Relaxed surfaces of Ra8Sn3BiHg4 (Pm-3m)

Miller indices refer to the conventional cell with roughly a = 8.5 Å. A slab's termination, or an adsorbate's site, needn't be the most stable one. Unless it was free, the lattice is the bulk crystal's, which may come from another functional.

A (111) slab (3 Bi, 12 Hg, 24 Ra and 9 Sn atoms), relaxed in PBEsol with the first 16 atoms held:
48
Lattice="12.0425 0 0 6.0213 10.4291 0 0 0 29.4472" pbc="T T F"
Hg 0 0 12.876
Hg 6.021 0 12.876
Hg 3.011 5.215 12.876
Hg 9.032 5.215 12.876
Ra 2.993 1.728 14.098
Ra 9.05 1.728 14.098
Ra 6.021 6.973 14.098
Ra 12.043 6.953 14.127
Bi 6.021 3.476 15.335
Sn 12.043 3.476 15.335
Sn 9.032 8.691 15.335
Sn 15.053 8.691 15.335
Ra 0 0 16.542
Ra 9.05 5.225 16.571
Ra 15.035 5.225 16.571
Ra 12.043 10.408 16.571
Hg 12.043 3.443 8.327
Hg 6.021 3.476 8.338
Hg 9.003 8.708 8.327
Hg 15.082 8.708 8.327
Ra 6.021 0.01 9.119
Ra 3.019 5.21 9.119
Ra 9.023 5.21 9.119
Ra 0 0 9.151
Sn 3.011 1.738 10.368
Sn 9.032 1.738 10.368
Sn 6.021 6.953 10.368
Bi 12.043 6.953 10.38
Ra 6.021 3.476 11.718
Ra 12.043 3.457 11.744
Ra 9.015 8.701 11.744
Ra 15.07 8.701 11.744
Hg 3.016 1.741 17.841
Hg 9.026 1.741 17.841
Hg 6.021 6.946 17.841
Hg 12.043 6.953 17.853
Ra 6.021 3.476 18.971
Ra 12.043 3.491 18.963
Ra 9.045 8.684 18.963
Ra 15.04 8.684 18.963
Sn 6.021 0.005 20.285
Sn 3.015 5.212 20.285
Sn 9.028 5.212 20.285
Bi 0 0 20.36
Ra 3.058 1.766 21.448
Ra 8.984 1.766 21.448
Ra 6.021 6.898 21.448
Ra 12.043 6.953 21.453

A (111) slab (3 Bi, 12 Hg, 24 Ra and 9 Sn atoms), relaxed in PBEsol with the first 20 atoms held:
48
Lattice="12.0425 0 0 6.0213 10.4291 0 0 0 30.669" pbc="T T F"
Hg 0 0 12.876
Hg 6.021 0 12.876
Hg 3.011 5.215 12.876
Hg 9.032 5.215 12.876
Ra 2.993 1.728 14.098
Ra 9.05 1.728 14.098
Ra 6.021 6.973 14.098
Ra 12.043 6.953 14.127
Bi 6.021 3.476 15.335
Sn 12.043 3.476 15.335
Sn 9.032 8.691 15.335
Sn 15.053 8.691 15.335
Ra 0 0 16.542
Ra 9.05 5.225 16.571
Ra 15.035 5.225 16.571
Ra 12.043 10.408 16.571
Hg 3.011 1.738 17.793
Hg 9.032 1.738 17.793
Hg 6.021 6.953 17.793
Hg 12.043 6.953 17.793
Hg 6.024 3.475 8.31
Hg 8.975 8.724 8.309
Ra 5.999 0.023 9.164
Ra 12.022 0.012 9.212
Ra 3.058 5.187 9.211
Ra 9.001 5.223 9.164
Sn 3.009 1.725 10.384
Sn 8.996 1.759 10.393
Bi 12.05 6.949 10.353
Sn 6.032 6.961 10.384
Ra 6.018 3.478 11.723
Ra 12.039 3.454 11.702
Ra 15.071 8.705 11.702
Ra 9.017 8.7 11.75
Ra 12.043 3.49 18.922
Ra 15.041 8.683 18.922
Ra 6.024 3.475 18.99
Ra 9.053 8.679 18.971
Sn 6.045 0 20.278
Sn 9.044 5.194 20.278
Sn 15.035 5.225 20.295
Bi 6.037 10.42 20.313
Ra 9.028 1.74 21.524
Ra 3.039 1.773 21.47
Ra 6.005 6.911 21.47
Ra 12.025 6.963 21.487
Hg 12.067 3.51 22.363
Hg 15.036 8.653 22.363

A (110) slab (2 Bi, 8 Hg, 16 Ra and 6 Sn atoms), relaxed in PBEsol with the first 16 atoms held:
32
Lattice="8.5153 0 0 0 12.0425 0 0 0 24.9698" pbc="T T F"
Ra 2.141 0 10.953
Ra 6.374 0 10.953
Hg 0 3.011 10.971
Sn 4.258 3.011 10.971
Ra 2.141 6.021 10.989
Ra 6.374 6.021 10.989
Hg 0 9.032 10.971
Sn 4.258 9.032 10.971
Bi 0 0 13.981
Hg 4.258 0 13.981
Ra 2.141 3.029 13.981
Ra 6.374 3.029 13.981
Sn 0 6.021 13.981
Hg 4.258 6.021 13.981
Ra 2.141 9.014 13.981
Ra 6.374 9.014 13.981
Ra 2.082 2.987 7.967
Ra 6.434 2.987 7.967
Bi 0 6.021 8.019
Ra 2.082 9.055 7.967
Ra 6.434 9.055 7.967
Sn 0 0 8.055
Hg 4.258 0 8.168
Hg 4.258 6.021 8.157
Hg 0 3.033 16.8
Hg 0 9.009 16.8
Sn 4.258 3 16.892
Sn 4.258 9.042 16.892
Ra 2.182 0 17.013
Ra 6.333 0 17.013
Ra 2.189 6.021 16.987
Ra 6.326 6.021 16.987

A (221) slab (4 Bi, 16 Hg, 32 Ra and 12 Sn atoms), relaxed in PBEsol with the first 20 atoms held:
64
Lattice="12.0425 0 0 6.0213 18.0638 0 0 0 27.2907" pbc="T T F"
Ra 3.029 1.995 12.226
Ra 9.014 1.995 12.226
Ra 6.021 11.021 12.243
Ra 12.043 11.033 12.209
Sn 6.021 4.014 12.94
Bi 12.043 4.014 12.94
Hg 9.032 13.046 12.94
Hg 15.053 13.046 12.94
Ra 12.043 15.071 13.637
Ra 3.029 6.033 13.654
Ra 9.014 6.033 13.654
Ra 6.021 15.059 13.671
Hg 6.021 8.028 14.359
Hg 12.043 8.028 14.359
Sn 9.032 17.06 14.359
Sn 15.053 17.06 14.359
Ra 6.021 0.998 15.048
Ra 12.043 0.986 15.081
Ra 9.014 10.023 15.065
Ra 15.071 10.023 15.065
Ra 6.021 17.015 8.025
Ra 12.043 16.957 8.042
Sn 3.003 0.862 8.804
Sn 9.04 0.862 8.804
Hg 6.021 10.109 8.949
Hg 12.043 10.13 8.941
Ra 6.021 2.917 9.344
Ra 12.043 2.938 9.327
Ra 9.048 12.009 9.351
Ra 15.037 12.009 9.351
Bi 6.021 14.004 10.034
Sn 12.043 13.984 10.09
Hg 3.034 4.95 10.255
Hg 9.009 4.95 10.255
Ra 6.021 7.063 10.79
Ra 12.043 7.072 10.763
Ra 9.049 16.007 10.941
Ra 15.036 16.007 10.941
Hg 6.021 0.004 11.408
Hg 12.043 0.019 11.423
Sn 3.015 9.049 11.468
Sn 9.027 9.049 11.468
Hg 2.981 3.004 15.848
Hg 9.061 3.004 15.848
Sn 6.021 12.014 15.834
Bi 12.043 12.041 15.837
Ra 6.021 5.07 16.361
Ra 12.043 5.105 16.372
Ra 9.009 14.009 16.531
Ra 15.076 14.009 16.531
Hg 6.021 16.115 17.034
Hg 12.043 16.113 17.027
Sn 3.008 7.089 17.207
Sn 9.035 7.089 17.207
Ra 2.985 0.084 17.943
Ra 9.057 0.084 17.943
Ra 6.021 9.028 17.934
Ra 12.043 9.042 17.965
Hg 9.001 10.923 18.365
Hg 15.084 10.923 18.365
Sn 12.043 2.162 18.486
Bi 6.021 2.148 18.552
Ra 2.965 4.131 19.238
Ra 9.078 4.131 19.238

A (321) slab (5 Bi, 20 Hg, 40 Ra and 15 Sn atoms), relaxed in PBEsol with the first 32 atoms held:
80
Lattice="14.749 0 0 4.9163 18.3953 0 0 0 26.195" pbc="T T F"
Ra 1.236 0.637 11.394
Sn 4.916 0.657 11.387
Ra 8.596 0.677 11.381
Hg 12.291 0.657 11.387
Ra 3.68 9.851 11.408
Hg 7.375 9.855 11.387
Ra 11.069 9.859 11.367
Sn 14.749 9.855 11.387
Sn 4.916 6.57 12.525
Ra 8.596 6.554 12.512
Hg 12.291 6.57 12.525
Ra 15.985 6.585 12.539
Hg 7.375 15.767 12.525
Ra 11.04 15.767 12.525
Bi 14.749 15.767 12.525
Ra 18.458 15.767 12.525
Ra 6.153 3.289 13.643
Hg 2.458 3.285 13.663
Sn 9.833 3.285 13.663
Ra 13.513 3.281 13.683
Sn 4.916 12.482 13.663
Ra 8.596 12.502 13.656
Hg 12.291 12.482 13.663
Ra 15.985 12.463 13.67
Sn 0 0 14.801
Hg 7.375 0 14.801
Ra 11.069 0.016 14.815
Hg 2.458 9.198 14.801
Ra 6.123 9.198 14.801
Bi 9.833 9.198 14.801
Ra 13.542 9.198 14.801
Ra 8.596 18.38 14.787
Ra 13.595 1.253 7.964
Ra 6.448 1.408 8.026
Ra 8.681 10.508 7.959
Bi 5.055 10.296 8.145
Ra 16.236 10.574 8.054
Sn 9.984 1.016 8.196
Hg 2.603 1.106 8.25
Hg 12.388 10.383 8.23
Ra 6.302 7.102 9.078
Ra 13.548 7.173 9.129
Ra 8.71 16.311 9.128
Ra 16.185 16.263 9.055
Sn 9.915 7.345 9.18
Sn 5.047 16.537 9.188
Hg 12.525 16.638 9.178
Hg 2.572 7.343 9.266
Ra 10.886 3.961 10.14
Bi 14.642 3.903 10.224
Ra 6.002 13.171 10.158
Ra 13.355 13.162 10.247
Ra 3.573 3.93 10.281
Sn 9.724 13.067 10.264
Hg 7.256 3.901 10.362
Hg 17.087 13.07 10.391
Hg 7.505 5.967 15.793
Hg 17.387 15.162 15.807
Ra 11.228 5.896 15.939
Sn 14.865 5.965 15.926
Ra 6.3 15.082 15.917
Sn 9.957 15.183 15.923
Ra 3.836 5.916 16.025
Ra 13.699 15.084 16.067
Hg 12.087 2.43 16.988
Bi 4.804 2.534 17.035
Hg 7.133 11.62 16.98
Sn 14.604 11.691 17.013
Ra 1.119 2.718 17.071
Ra 8.439 2.77 17.096
Ra 3.476 11.951 17.102
Ra 10.955 11.952 17.087
Hg 7.207 17.856 17.938
Hg 12.219 8.747 17.96
Sn 4.779 8.816 18.002
Sn 14.597 18.025 18.004
Ra 8.284 8.455 18.173
Ra 15.932 8.551 18.206
Ra 18.124 17.649 18.162
Ra 10.987 17.739 18.217
